Relaxed point defects in Hf4SSe7 (P3m1)

Each is one defect in a periodic cell, named by the atoms that it adds and removes. Nearby atoms may have rearranged, and its site needn't be the most stable one. Unless it was free, the lattice is the bulk crystal's, which may come from another functional.

One S vacancy (Hf16S3Se28, charge +2), relaxed in r2SCAN+rVV10:
47
Lattice="7.4712 0 -6.1827 7.4712 0 6.1827 0 -12.9406 0" pbc="T T T"
Hf 7.42 -6.389 -6.109
S 7.457 -4.307 -4.724
Se 7.523 -10.751 -4.645
Se 5.589 -7.548 -4.583
Se 5.619 -1.059 -4.591
Se 7.596 -8.556 -1.616
Se 3.732 -2.303 -1.617
Se 9.339 -11.855 -1.542
Se 13.069 -11.851 -1.549
Se 1.924 -11.835 -1.504
Se 5.542 -11.833 -1.506
Se 3.735 -8.689 -1.515
Se 11.204 -8.62 -1.537
Se 5.615 -5.402 -1.538
Se 9.341 -5.389 -1.541
Se 13.066 -5.388 -1.537
Se 7.47 -2.164 -1.536
Se 11.202 -2.155 -1.527
Hf 1.63 -9.575 -0.194
Hf 5.836 -9.574 -0.192
Hf 3.735 -0.283 -0.181
Hf 11.208 -12.936 0.024
Hf 3.731 -6.49 0.005
Hf 11.202 -6.448 0.037
Hf 9.336 -3.222 0.045
Hf 13.072 -3.217 0.044
Hf 7.457 -0.004 -0.002
Hf 9.417 -9.733 0.075
Hf 12.993 -9.732 0.072
Hf 7.522 -6.391 0.074
Hf 1.81 -3.314 0.066
Hf 5.659 -3.314 0.066
Se 7.416 -10.75 1.54
S 11.205 -10.8 1.455
Se 1.859 -7.628 1.534
Se 5.608 -7.626 1.534
S 7.479 -4.31 1.46
Se 1.925 -1.061 1.538
Se 5.542 -1.065 1.543
Se 9.349 -7.55 1.605
Se 3.734 -4.359 1.589
Se 11.206 -4.301 1.6
Se 9.321 -1.059 1.586
Se 7.342 -8.554 4.566
Se 9.321 -5.4 4.642
Se 7.469 -2.164 4.645
Hf 7.474 -0.004 6.177

One Se vacancy (Hf16S4Se27, charge +2), relaxed in r2SCAN+rVV10:
47
Lattice="7.4712 0 -6.1827 7.4712 0 6.1827 0 -12.9406 0" pbc="T T T"
Hf 7.48 -6.446 -6.155
S 7.471 -4.32 -4.788
Se 7.473 -10.804 -4.619
Se 5.611 -7.566 -4.62
Se 9.342 -7.57 -4.614
Se 5.613 -1.089 -4.631
Se 3.728 -2.167 -1.594
Se 11.214 -2.169 -1.598
Se 7.475 -2.113 -1.587
Se 5.598 -11.768 -1.539
Se 9.352 -11.772 -1.531
Se 3.79 -8.667 -1.524
Se 11.157 -8.667 -1.526
Se 5.674 -5.419 -1.525
Se 9.271 -5.42 -1.53
Hf 7.47 -12.914 -0.021
Hf 1.812 -9.708 -0.021
Hf 13.132 -9.711 -0.02
Hf 3.745 -6.471 0.005
Hf 11.193 -6.475 0.01
Hf 1.837 -3.283 -0.001
Hf 13.11 -3.275 -0.001
Hf 5.584 -3.169 -0.023
Hf 9.363 -3.172 -0.023
Hf 11.267 -0.05 -0.036
Hf 3.689 -0.045 -0.036
Hf 5.351 -9.851 0.214
Hf 9.601 -9.851 0.216
Hf 7.475 -6.167 0.212
S 3.621 -10.856 1.476
S 11.328 -10.861 1.477
Se 7.475 -10.724 1.513
Se 5.662 -7.581 1.511
Se 9.281 -7.584 1.519
Se 3.744 -4.308 1.546
Se 11.208 -4.31 1.546
S 7.474 -4.175 1.477
Se 1.864 -1.088 1.54
Se 5.598 -1.062 1.547
Se 9.351 -1.06 1.542
Se 5.616 -11.865 4.585
Se 9.328 -11.869 4.592
Se 7.472 -8.614 4.598
Se 5.589 -5.422 4.617
Se 9.357 -5.42 4.603
Se 7.476 -2.178 4.591
Hf 7.468 -0.029 6.14

One Hf vacancy (Hf15S4Se28, charge -4), relaxed in r2SCAN+rVV10:
47
Lattice="7.4712 0 -6.1827 7.4712 0 6.1827 0 -12.9406 0" pbc="T T T"
S 7.466 -4.292 -4.801
Se 7.4 -10.809 -4.605
Se 5.586 -7.537 -4.61
Se 9.324 -7.452 -4.599
Se 5.598 -1.09 -4.629
Se 9.338 -1.088 -4.607
Se 5.617 -11.871 -1.566
Se 9.34 -11.865 -1.554
Se 11.195 -8.618 -1.551
Se 9.336 -5.382 -1.56
Se 13.059 -5.373 -1.55
Se 1.89 -11.926 -1.533
Se 3.777 -8.624 -1.53
Se 7.478 -8.633 -1.521
Se 5.607 -5.395 -1.547
Se 3.746 -2.171 -1.523
Se 7.479 -2.143 -1.549
Se 11.2 -2.14 -1.53
Hf 7.451 -12.92 0.023
Hf 11.238 -12.894 0.034
Hf 0.069 -12.811 0.01
Hf 3.691 -12.806 0.043
Hf 5.461 -9.729 0.036
Hf 9.357 -9.711 0.012
Hf 13.188 -9.711 0.016
Hf 0.058 -6.56 0.013
Hf 3.66 -6.597 -0.002
Hf 7.449 -6.476 -0.01
Hf 11.225 -6.489 -0.03
Hf 5.584 -3.253 0.013
Hf 1.853 -3.249 0.018
Hf 9.325 -3.247 0.016
Hf 13.128 -3.239 0.014
S 11.199 -10.785 1.37
S 7.479 -4.329 1.378
S 3.884 -10.872 1.472
Se 7.506 -10.789 1.561
Se 5.608 -7.541 1.572
Se 9.341 -7.547 1.558
Se 3.746 -4.304 1.555
Se 11.203 -4.326 1.553
Se 5.635 -1.105 1.562
Se 9.348 -1.085 1.555
Se 5.606 -11.865 4.607
Se 7.396 -8.578 4.64
Se 9.337 -5.386 4.608
Se 7.472 -2.157 4.637

One Hf vacancy (Hf15S4Se28, charge -3, atomic moments summing to 0.7 μB), relaxed in r2SCAN+rVV10:
47
Lattice="7.4712 0 -6.1827 7.4712 0 6.1827 0 -12.9406 0" pbc="T T T"
S 7.469 -4.291 -4.791
Se 7.423 -10.791 -4.636
Se 5.581 -7.539 -4.594
Se 9.324 -7.525 -4.646
Se 5.605 -1.079 -4.63
Se 9.335 -1.077 -4.618
Se 5.623 -11.86 -1.575
Se 9.336 -11.865 -1.557
Se 11.203 -8.617 -1.552
Se 9.341 -5.394 -1.561
Se 7.476 -2.144 -1.554
Se 1.882 -11.899 -1.538
Se 3.782 -8.615 -1.525
Se 7.48 -8.627 -1.522
Se 5.612 -5.394 -1.545
Se 13.06 -5.383 -1.546
Se 3.747 -2.168 -1.523
Se 11.202 -2.148 -1.533
Hf 7.45 -12.928 0.018
Hf 11.236 -12.904 0.024
Hf 0.069 -12.828 -0.024
Hf 3.689 -12.803 0.028
Hf 5.472 -9.739 0.048
Hf 9.353 -9.714 0.009
Hf 13.146 -9.726 0.043
Hf 3.681 -6.582 -0.014
Hf 0.045 -6.526 0.035
Hf 7.455 -6.47 0.003
Hf 11.224 -6.486 -0.012
Hf 1.855 -3.239 0.015
Hf 5.588 -3.249 0.019
Hf 9.32 -3.247 0.014
Hf 13.129 -3.232 0.015
S 11.186 -10.794 1.381
S 7.482 -4.325 1.384
S 3.864 -10.858 1.454
Se 7.505 -10.787 1.564
Se 9.34 -7.552 1.567
Se 5.617 -7.547 1.583
Se 3.738 -4.312 1.556
Se 11.204 -4.318 1.551
Se 5.623 -1.098 1.559
Se 9.346 -1.083 1.551
Se 5.597 -11.852 4.604
Se 9.333 -5.389 4.618
Se 7.47 -2.159 4.622
Se 7.438 -8.608 4.701

One interstitial S atom (Hf16S5Se28, charge -2), loosely relaxed in r2SCAN+rVV10:
49
Lattice="7.4712 0 -6.1827 7.4712 0 6.1827 0 -12.9406 0" pbc="T T T"
Hf 7.509 -6.443 -6.046
S 7.454 -4.253 -4.824
Se 7.479 -10.799 -4.637
Se 5.606 -7.561 -4.52
Se 9.346 -7.6 -4.489
Se 5.603 -11.994 -1.663
Se 9.344 -11.827 -1.628
Se 7.397 -2.242 -1.571
Se 11.31 -2.076 -1.641
Se 11.206 -8.584 -1.496
Se 3.725 -8.517 -1.49
Se 7.497 -8.541 -1.471
Se 1.933 -5.493 -1.459
Se 9.291 -5.499 -1.468
Se 3.819 -2.239 -1.545
Se 5.597 -5.421 -1.44
Se 13.064 -5.429 -1.375
Hf 5.588 -9.785 -0.197
Hf 1.809 -3.213 -0.221
Hf 9.388 -3.21 -0.231
Hf 11.212 -12.891 -0.054
Hf 3.712 -0.033 -0.065
Hf 7.49 -0.047 -0.083
Hf 1.916 -9.706 0.029
Hf 9.337 -9.72 0.031
Hf 13.084 -3.221 0.046
Hf 13.053 -9.683 0.071
Hf 11.172 -6.464 0.128
Hf 3.868 -6.407 0.393
Hf 7.357 -6.39 0.375
Hf 5.627 -3.406 0.36
S 3.722 -10.876 1.303
S 11.203 -10.801 1.398
S 7.877 -4.06 1.431
Se 7.498 -10.886 1.486
Se 9.396 -1.057 1.463
Se 1.811 -1.033 1.472
Se 5.605 -1.031 1.548
Se 13.078 -1.02 1.519
Se 11.224 -4.251 1.554
Se 3.29 -4.035 1.635
Se 5.609 -8.114 1.663
Se 9.335 -7.605 1.683
S 5.624 -5.402 1.856
Se 7.386 -2.098 4.518
Se 5.61 -11.754 4.588
Se 9.333 -11.816 4.553
Se 7.466 -8.597 4.709
Hf 7.475 -12.926 6.096

One interstitial Se atom (Hf16S4Se29, charge -2), loosely relaxed in r2SCAN+rVV10:
49
Lattice="7.4712 0 -6.1827 7.4712 0 6.1827 0 -12.9406 0" pbc="T T T"
Hf 7.505 -6.437 -6.017
S 7.472 -4.238 -4.818
Se 7.486 -10.805 -4.659
Se 5.605 -7.574 -4.508
Se 9.353 -7.615 -4.516
Se 5.601 -11.994 -1.717
Se 9.348 -11.823 -1.664
Se 11.34 -2.087 -1.666
Se 3.696 -8.523 -1.55
Se 3.808 -2.239 -1.605
Se 7.4 -2.243 -1.642
Se 11.216 -8.572 -1.501
Se 7.512 -8.543 -1.54
Se 1.904 -5.518 -1.486
Se 9.317 -5.519 -1.497
Se 5.598 -5.416 -1.456
Se 13.055 -5.435 -1.299
Hf 5.586 -9.77 -0.287
Hf 1.796 -3.214 -0.29
Hf 9.388 -3.207 -0.304
Hf 11.207 -12.902 -0.09
Hf 7.486 -0.052 -0.136
Hf 3.711 -0.032 -0.118
Hf 1.907 -9.719 -0.013
Hf 9.334 -9.72 -0.01
Hf 13.062 -9.678 0.059
Hf 13.088 -3.219 0.071
Hf 11.167 -6.472 0.156
Hf 3.852 -6.427 0.339
Hf 7.376 -6.413 0.316
Hf 5.628 -3.379 0.306
S 3.734 -10.877 1.239
Se 7.48 -10.892 1.419
S 11.194 -10.803 1.354
S 7.884 -4.051 1.351
Se 9.385 -1.064 1.413
Se 1.816 -1.036 1.419
Se 11.199 -4.238 1.544
Se 5.602 -1.019 1.504
Se 13.078 -1.003 1.497
Se 5.608 -8.145 1.602
Se 3.282 -4.019 1.561
Se 9.32 -7.618 1.669
Se 5.633 -5.405 1.986
Se 9.328 -11.819 4.504
Se 7.357 -2.093 4.491
Se 5.603 -11.744 4.569
Se 7.464 -8.567 4.701
Hf 7.476 -12.924 6.061

One interstitial Se atom (Hf16S4Se29, charge -1, atomic moments summing to 0.7 μB), loosely relaxed in r2SCAN+rVV10:
49
Lattice="7.4712 0 -6.1827 7.4712 0 6.1827 0 -12.9406 0" pbc="T T T"
Hf 7.509 -6.428 -6.012
S 7.495 -4.227 -4.785
Se 7.496 -10.785 -4.645
Se 5.605 -7.564 -4.518
Se 9.377 -7.607 -4.526
Se 5.603 -11.986 -1.749
Se 9.359 -11.83 -1.661
Se 7.511 -8.553 -1.566
Se 3.697 -8.54 -1.581
Se 3.79 -2.222 -1.598
Se 7.42 -2.228 -1.628
Se 11.32 -2.087 -1.626
Se 11.22 -8.556 -1.494
Se 1.888 -5.481 -1.498
Se 9.327 -5.479 -1.501
Se 5.599 -5.426 -1.506
Se 13.066 -5.402 -1.29
Hf 5.586 -9.823 -0.309
Hf 1.799 -3.21 -0.221
Hf 9.39 -3.208 -0.216
Hf 11.217 -12.88 -0.071
Hf 3.712 -0.025 -0.113
Hf 7.489 -0.048 -0.134
Hf 1.902 -9.718 -0.018
Hf 9.336 -9.722 -0.016
Hf 13.064 -9.685 0.058
Hf 13.09 -3.198 0.101
Hf 3.816 -6.463 0.23
Hf 11.169 -6.454 0.159
Hf 7.397 -6.447 0.225
Hf 5.626 -3.369 0.212
S 3.752 -10.855 1.239
Se 7.459 -10.872 1.422
S 11.189 -10.782 1.367
S 7.782 -4.062 1.374
Se 1.824 -1.01 1.429
Se 9.375 -1.034 1.434
Se 5.604 -1.041 1.487
Se 13.08 -0.994 1.522
Se 5.631 -8.168 1.618
Se 11.182 -4.226 1.582
Se 3.383 -4.02 1.578
Se 9.305 -7.608 1.653
Se 5.596 -5.666 1.957
Se 9.32 -11.824 4.51
Se 7.37 -2.098 4.529
Se 5.599 -11.742 4.556
Se 7.46 -8.553 4.706
Hf 7.461 -12.898 6.074

One interstitial Hf atom (Hf17S4Se28, charge +4), relaxed in r2SCAN+rVV10:
49
Lattice="7.4712 0 -6.1827 7.4712 0 6.1827 0 -12.9406 0" pbc="T T T"
Hf 7.477 -6.437 -5.879
S 7.476 -4.274 -4.698
Se 7.474 -10.726 -4.645
Se 5.55 -7.562 -4.585
Se 9.4 -7.566 -4.581
Se 5.62 -1.016 -4.56
Se 9.332 -1.017 -4.559
Se 5.615 -11.935 -1.586
Se 9.332 -11.938 -1.588
Se 7.474 -8.697 -1.641
Se 3.76 -8.608 -1.56
Se 11.189 -8.608 -1.56
Se 5.547 -5.363 -1.62
Se 9.404 -5.359 -1.628
Se 3.699 -2.164 -1.519
Se 7.477 -2.217 -1.521
Se 11.25 -2.161 -1.518
Hf 7.478 -6.478 -0.335
Hf 5.619 -9.846 -0.078
Hf 9.331 -9.847 -0.078
Hf 3.74 -12.925 0.036
Hf 11.21 -12.924 0.036
Hf 1.964 -9.756 0.032
Hf 12.986 -9.755 0.031
Hf 3.743 -6.475 -0.015
Hf 11.199 -6.475 -0.013
Hf 5.548 -3.208 0.011
Hf 9.402 -3.211 0.01
Hf 7.475 -0.075 0.039
Hf 1.828 -3.113 0.128
Hf 13.123 -3.113 0.127
S 3.782 -10.775 1.396
S 11.169 -10.775 1.395
S 7.479 -4.461 1.402
Se 7.474 -10.794 1.545
Se 5.655 -7.557 1.514
Se 9.291 -7.566 1.514
Se 3.719 -4.347 1.558
Se 11.235 -4.348 1.559
Se 5.599 -1.113 1.603
Se 9.35 -1.113 1.602
Hf 7.472 -6.396 3.06
Se 5.595 -11.843 4.61
Se 9.356 -11.845 4.611
Se 9.303 -5.357 4.644
Se 7.472 -8.545 4.653
Se 5.646 -5.358 4.653
Se 7.476 -2.14 4.66
Hf 7.475 -12.871 6.165

One interstitial Hf atom (Hf17S4Se28, charge +3, atomic moments summing to 0.7 μB), loosely relaxed in r2SCAN+rVV10:
49
Lattice="7.4712 0 -6.1827 7.4712 0 6.1827 0 -12.9406 0" pbc="T T T"
Hf 7.465 -6.449 -6.027
S 7.48 -4.297 -4.752
Se 7.477 -10.731 -4.654
Se 5.581 -7.545 -4.592
Se 9.365 -7.542 -4.602
Se 5.623 -1.039 -4.578
Se 9.329 -1.034 -4.565
Se 5.617 -11.919 -1.57
Se 9.327 -11.919 -1.576
Se 7.474 -8.659 -1.605
Se 3.763 -8.605 -1.576
Se 11.188 -8.606 -1.567
Se 5.579 -5.377 -1.591
Se 9.369 -5.382 -1.595
Se 3.715 -2.167 -1.531
Se 7.475 -2.22 -1.517
Se 11.235 -2.159 -1.527
Hf 7.479 -6.468 -0.161
Hf 5.616 -9.812 -0.068
Hf 9.33 -9.814 -0.066
Hf 3.74 -12.938 0.034
Hf 11.204 -12.931 0.034
Hf 1.962 -9.729 0.025
Hf 12.988 -9.729 0.037
Hf 3.744 -6.477 -0.014
Hf 11.211 -6.471 -0.013
Hf 5.554 -3.229 0.022
Hf 9.396 -3.23 0.013
Hf 7.476 -0.079 0.04
Hf 1.838 -3.131 0.108
Hf 13.113 -3.144 0.102
S 3.77 -10.78 1.385
S 11.181 -10.78 1.391
S 7.471 -4.388 1.443
Se 7.472 -10.794 1.54
Se 5.598 -7.58 1.569
Se 9.355 -7.586 1.558
Se 3.713 -4.353 1.567
Se 11.234 -4.349 1.57
Se 5.597 -1.103 1.604
Se 9.353 -1.111 1.603
Hf 7.478 -6.405 3.046
Se 5.593 -11.838 4.622
Se 9.36 -11.841 4.617
Se 7.478 -8.599 4.613
Se 5.598 -5.342 4.602
Se 9.351 -5.346 4.608
Se 7.473 -2.147 4.656
Hf 7.477 -12.877 6.162

S in place of one Hf atom (Hf15S5Se28, charge -2), loosely relaxed in r2SCAN+rVV10:
48
Lattice="7.4712 0 -6.1827 7.4712 0 6.1827 0 -12.9406 0" pbc="T T T"
Hf 7.58 -6.45 -6.017
S 7.498 -4.246 -4.766
Se 5.602 -7.504 -4.555
Se 9.353 -7.524 -4.618
Se 9.322 -0.986 -4.634
Se 7.138 -10.833 -4.311
Se 9.344 -11.844 -1.566
Se 13.046 -11.788 -1.562
Se 3.836 -8.574 -1.561
Se 5.621 -5.375 -1.55
Se 9.364 -5.388 -1.56
Se 7.493 -2.135 -1.556
Se 11.229 -2.142 -1.551
Se 5.628 -11.867 -1.534
Se 7.491 -8.596 -1.524
Se 11.219 -8.603 -1.501
Se 1.854 -5.37 -1.532
Se 3.765 -2.127 -1.521
S 1.223 -10.374 -0.51
Hf 7.492 -12.916 0
Hf 11.231 -12.91 0.006
Hf 0.062 -12.662 -0.031
Hf 5.488 -9.708 0.027
Hf 9.313 -9.689 0.013
Hf 3.695 -6.564 -0.006
Hf 7.47 -6.451 0.015
Hf 11.25 -6.457 0.003
Hf 5.617 -3.263 0.016
Hf 9.344 -3.257 0.001
Hf 1.891 -3.187 0.026
Hf 13.154 -3.2 -0.006
Hf 3.827 -12.848 0.155
Hf 13.019 -9.726 0.198
S 3.844 -10.843 1.441
S 11.115 -10.812 1.421
S 7.499 -4.304 1.39
Se 9.364 -1.086 1.544
Se 13.106 -1.042 1.516
Se 7.494 -10.78 1.57
Se 5.619 -7.535 1.589
Se 9.349 -7.526 1.574
Se 3.758 -4.278 1.563
Se 11.236 -4.283 1.553
Se 5.678 -1.104 1.594
Se 9.513 -12.066 4.37
Se 7.388 -8.705 4.658
Se 5.667 -5.422 4.655
Se 7.498 -2.076 4.654

S in place of one Hf atom (Hf15S5Se28, charge -1, atomic moments summing to 0.7 μB), loosely relaxed in r2SCAN+rVV10:
48
Lattice="7.4712 0 -6.1827 7.4712 0 6.1827 0 -12.9406 0" pbc="T T T"
Hf 7.571 -6.442 -6.065
Hf 7.391 -12.911 -5.997
S 7.48 -4.285 -4.767
Se 5.628 -7.537 -4.595
Se 5.53 -1.149 -4.57
Se 9.344 -1.07 -4.565
Se 7.33 -10.859 -4.479
Se 3.915 -8.521 -1.651
Se 5.58 -11.868 -1.551
Se 9.342 -11.866 -1.563
Se 5.625 -5.365 -1.579
Se 9.371 -5.403 -1.58
Se 7.477 -2.137 -1.568
Se 13.071 -11.861 -1.491
Se 11.27 -8.656 -1.521
Se 7.499 -8.614 -1.544
Se 11.214 -2.156 -1.538
Se 3.714 -2.085 -1.509
S 1.675 -9.777 -0.529
Hf 7.457 -12.929 -0.01
Hf 5.53 -9.715 0.036
Hf 9.321 -9.706 0.001
Hf 3.719 -6.495 -0.01
Hf 11.249 -6.497 -0.013
Hf 7.48 -6.448 -0.007
Hf 9.324 -3.274 -0.002
Hf 13.115 -3.272 -0.009
Hf 1.874 -3.205 0.033
Hf 5.604 -3.249 -0.007
Hf 11.179 0.001 0.033
Hf 3.771 -12.824 0.152
Hf 13.024 -9.799 0.198
S 3.795 -10.78 1.404
S 11.13 -10.822 1.443
S 7.477 -4.309 1.377
Se 1.901 -7.553 1.508
Se 11.214 -4.325 1.547
Se 7.49 -10.784 1.559
Se 5.626 -7.529 1.566
Se 9.351 -7.543 1.553
Se 3.762 -4.288 1.562
Se 5.642 -1.087 1.583
Se 9.316 -1.1 1.561
Se 9.269 -11.82 4.639
Se 7.465 -8.688 4.628
Se 5.656 -5.431 4.627
Se 9.334 -5.362 4.628
Se 7.481 -2.091 4.665

S in place of one Hf atom (Hf15S5Se28, charge -3, atomic moments summing to 0.7 μB), loosely relaxed in r2SCAN+rVV10:
48
Lattice="7.4712 0 -6.1827 7.4712 0 6.1827 0 -12.9406 0" pbc="T T T"
Hf 7.524 -6.504 -6.09
S 7.465 -4.25 -4.757
Se 5.561 -7.487 -4.56
Se 9.325 -7.512 -4.594
Se 9.33 -1.046 -4.622
Se 7.175 -10.817 -4.422
Se 5.579 -11.787 -1.55
Se 9.332 -11.823 -1.587
Se 9.335 -5.367 -1.564
Se 7.46 -2.112 -1.562
Se 3.827 -8.581 -1.501
Se 7.475 -8.566 -1.506
Se 11.196 -8.547 -1.539
Se 1.86 -5.38 -1.532
Se 5.6 -5.367 -1.501
Se 13.068 -5.354 -1.511
Se 3.76 -2.16 -1.489
Se 11.212 -2.118 -1.547
S 1.787 -10.944 -0.343
Hf 7.439 -12.89 -0.014
Hf 11.247 -12.86 -0.032
Hf 0.099 -12.771 -0.028
Hf 3.627 -12.705 0.039
Hf 9.347 -9.668 -0.015
Hf 3.668 -6.571 0.04
Hf 7.455 -6.429 0.032
Hf 11.216 -6.432 0.015
Hf 1.86 -3.233 0.031
Hf 9.319 -3.237 -0.022
Hf 13.126 -3.204 0.04
Hf 5.512 -9.685 0.125
Hf 13.094 -9.654 0.071
Hf 5.586 -3.213 0.055
S 11.158 -10.775 1.36
S 7.497 -4.275 1.401
Se 9.353 -1.064 1.497
Se 5.609 -1.023 1.543
Se 13.074 -1.019 1.532
S 4.097 -10.861 1.645
Se 7.554 -10.767 1.558
Se 5.629 -7.487 1.631
Se 9.343 -7.522 1.583
Se 3.741 -4.27 1.59
Se 11.185 -4.262 1.571
Se 9.4 -12.338 4.133
Se 5.65 -11.787 4.612
Se 7.458 -2.157 4.646
Se 7.368 -8.546 4.721

Hf in place of one S atom (Hf17S3Se28, charge +2), loosely relaxed in r2SCAN+rVV10:
48
Lattice="7.4712 0 -6.1827 7.4712 0 6.1827 0 -12.9406 0" pbc="T T T"
S 7.433 -4.306 -4.791
Se 7.455 -10.783 -4.662
Se 9.342 -1.049 -4.623
Se 11.115 -8.608 -1.654
Se 5.555 -11.876 -1.59
Se 9.277 -11.884 -1.578
Se 3.7 -8.637 -1.593
Se 7.468 -8.636 -1.599
Se 5.558 -5.415 -1.582
Se 9.33 -5.408 -1.6
Se 3.704 -2.204 -1.585
Se 7.42 -2.214 -1.617
Se 11.161 -2.171 -1.573
Hf 1.815 -9.726 -0.067
Hf 5.593 -9.697 -0.132
Hf 3.644 -6.466 -0.062
Hf 7.478 -6.452 -0.061
Hf 3.722 -0.097 -0.101
Hf 7.407 -0.112 -0.084
Hf 12.988 -9.76 -0.009
Hf 9.309 -9.749 0
Hf 11.212 -6.43 0.001
Hf 14.875 -6.382 0.045
Hf 5.591 -3.314 0.029
Hf 9.282 -3.279 -0.015
Hf 1.814 -3.249 0.007
Hf 13.05 -3.215 -0.034
Hf 0.025 -0.036 -0.01
Hf 11.094 -0.032 0.03
S 11.181 -10.806 1.355
S 7.447 -4.348 1.378
Se 1.818 -7.607 1.505
Se 9.318 -7.573 1.504
Se 13.049 -7.593 1.536
Se 11.181 -4.322 1.548
Se 5.558 -1.079 1.535
Se 13.042 -1.07 1.518
Se 7.437 -10.85 1.552
Se 5.55 -7.541 1.556
Se 3.684 -4.337 1.55
Se 9.269 -1.109 1.553
Hf 5.497 -9.762 3.018
Se 5.544 -11.946 4.541
Se 7.446 -8.641 4.536
Se 9.327 -11.876 4.603
Se 5.576 -5.408 4.585
Se 9.271 -5.394 4.593
Se 7.45 -2.173 4.586

Hf in place of one S atom (Hf17S3Se28, charge +4), loosely relaxed in r2SCAN+rVV10:
48
Lattice="7.4712 0 -6.1827 7.4712 0 6.1827 0 -12.9406 0" pbc="T T T"
Hf 7.479 -6.419 -6.154
S 7.465 -4.294 -4.805
Se 7.507 -10.819 -4.685
Se 9.354 -7.631 -4.612
Hf 11.203 -10.724 -3.059
Se 9.347 -11.834 -1.706
Se 5.584 -11.842 -1.624
Se 3.737 -8.64 -1.599
Se 7.505 -8.609 -1.57
Se 11.204 -8.617 -1.644
Se 5.604 -5.421 -1.573
Se 9.341 -5.412 -1.586
Se 3.732 -2.203 -1.618
Se 7.448 -2.152 -1.625
Se 11.204 -2.136 -1.59
Hf 3.74 -0.086 -0.175
Hf 1.825 -9.655 -0.123
Hf 5.643 -9.662 -0.119
Hf 9.292 -3.232 -0.058
Hf 13.12 -3.224 -0.06
Hf 3.728 -6.492 0
Hf 7.47 -6.423 0.03
Hf 11.201 -6.303 0.047
Hf 1.862 -3.315 -0.01
Hf 5.609 -3.308 -0.01
Hf 0.12 -0.07 -0.042
Hf 7.343 -0.07 -0.041
Hf 11.209 -0.056 0.03
Hf 9.311 -9.674 0.105
Hf 13.098 -9.675 0.11
S 11.206 -10.793 1.334
S 7.471 -4.295 1.378
Se 7.441 -10.82 1.499
Se 1.923 -1.041 1.52
Se 5.55 -1.041 1.529
Se 9.31 -1.037 1.487
Se 13.105 -1.036 1.495
Se 5.586 -7.628 1.564
Se 9.373 -7.55 1.559
Se 13.041 -7.545 1.553
Se 3.737 -4.327 1.558
Se 11.209 -4.248 1.554
Se 5.594 -11.826 4.476
Se 9.359 -11.844 4.565
Se 7.431 -8.607 4.611
Se 5.6 -5.412 4.606
Se 9.335 -5.42 4.597
Se 7.5 -2.152 4.557

Hf in place of one S atom (Hf17S3Se28, charge +6), loosely relaxed in r2SCAN+rVV10:
48
Lattice="7.4712 0 -6.1827 7.4712 0 6.1827 0 -12.9406 0" pbc="T T T"
Hf 7.435 -6.379 -6.093
Se 7.567 -10.775 -4.702
S 7.475 -4.295 -4.731
Se 5.665 -1.016 -4.625
Se 5.579 -7.525 -4.54
Hf 11.182 -10.674 -2.775
Se 3.736 -2.372 -1.682
Se 5.569 -11.86 -1.607
Se 9.335 -11.829 -1.621
Se 3.74 -8.676 -1.627
Se 7.667 -8.539 -1.615
Se 7.454 -2.159 -1.562
Se 11.204 -8.548 -1.526
Se 5.643 -5.439 -1.548
Se 9.371 -5.402 -1.512
Se 13.044 -5.401 -1.511
Se 11.206 -2.115 -1.522
Hf 1.653 -9.574 -0.329
Hf 5.82 -9.575 -0.321
Hf 3.736 -0.304 -0.335
Hf 3.735 -6.516 -0.032
Hf 1.852 -3.376 0.041
Hf 5.624 -3.372 0.044
Hf 9.298 -3.206 0.012
Hf 13.118 -3.201 0.01
Hf 0.161 -0.084 0.003
Hf 7.308 -0.082 0.019
Hf 7.513 -6.378 0.096
Hf 11.208 -0.073 0.127
Hf 9.354 -9.653 0.234
Hf 13.061 -9.654 0.224
Hf 11.206 -6.245 0.171
S 11.21 -10.802 1.446
Se 7.381 -10.773 1.489
Se 1.91 -7.733 1.514
Se 5.566 -7.728 1.515
S 7.469 -4.295 1.457
Se 1.999 -1.04 1.518
Se 5.468 -1.047 1.524
Se 3.737 -4.388 1.589
Se 11.212 -4.205 1.649
Se 9.282 -1.021 1.56
Se 9.371 -7.527 1.651
Se 9.376 -11.86 4.57
Se 5.588 -11.81 4.55
Se 7.279 -8.535 4.562
Se 9.307 -5.439 4.627
Se 7.495 -2.162 4.616

Hf in place of one S atom (Hf17S3Se28, charge -2), relaxed in r2SCAN+rVV10:
48
Lattice="7.4712 0 -6.1827 7.4712 0 6.1827 0 -12.9406 0" pbc="T T T"
S 7.449 -4.314 -4.794
Se 7.446 -10.761 -4.652
Se 9.307 -1.031 -4.646
Hf 11.187 -10.786 -2.898
Se 9.218 -11.909 -1.785
Se 11.202 -8.514 -1.78
Se 7.46 -8.608 -1.612
Se 9.323 -5.4 -1.575
Se 11.206 -2.175 -1.596
Se 7.463 -2.15 -1.572
Se 1.904 -11.862 -1.532
Se 5.572 -11.859 -1.531
Se 3.743 -8.665 -1.509
Se 5.603 -5.384 -1.547
Se 3.736 -2.128 -1.513
Hf 11.204 -12.791 -0.161
Hf 9.457 -9.775 -0.151
Hf 12.947 -9.773 -0.157
Hf 1.764 -9.702 -0.067
Hf 5.715 -9.704 -0.053
Hf 7.615 -12.866 -0.022
Hf 14.787 -12.867 -0.04
Hf 11.213 -6.623 -0.038
Hf 3.732 -6.455 -0.016
Hf 7.517 -6.459 0.008
Hf 14.894 -6.447 0.009
Hf 1.815 -3.216 0.037
Hf 5.661 -3.211 0.028
Hf 9.347 -3.234 -0.007
Hf 13.061 -3.23 -0.017
Hf 3.742 -0.001 0.015
S 11.21 -10.796 1.342
S 7.491 -4.32 1.387
Se 7.506 -10.756 1.546
Se 1.862 -7.589 1.54
Se 5.605 -7.593 1.544
Se 9.344 -7.594 1.526
Se 13.077 -7.603 1.524
Se 11.205 -4.349 1.504
Se 9.391 -1.068 1.519
Se 13.026 -1.065 1.518
Se 5.63 -1.044 1.549
Se 3.737 -4.322 1.553
Se 5.703 -11.903 4.384
Se 7.481 -8.604 4.574
Se 5.619 -5.394 4.599
Se 9.34 -5.384 4.629
Se 7.483 -2.157 4.611
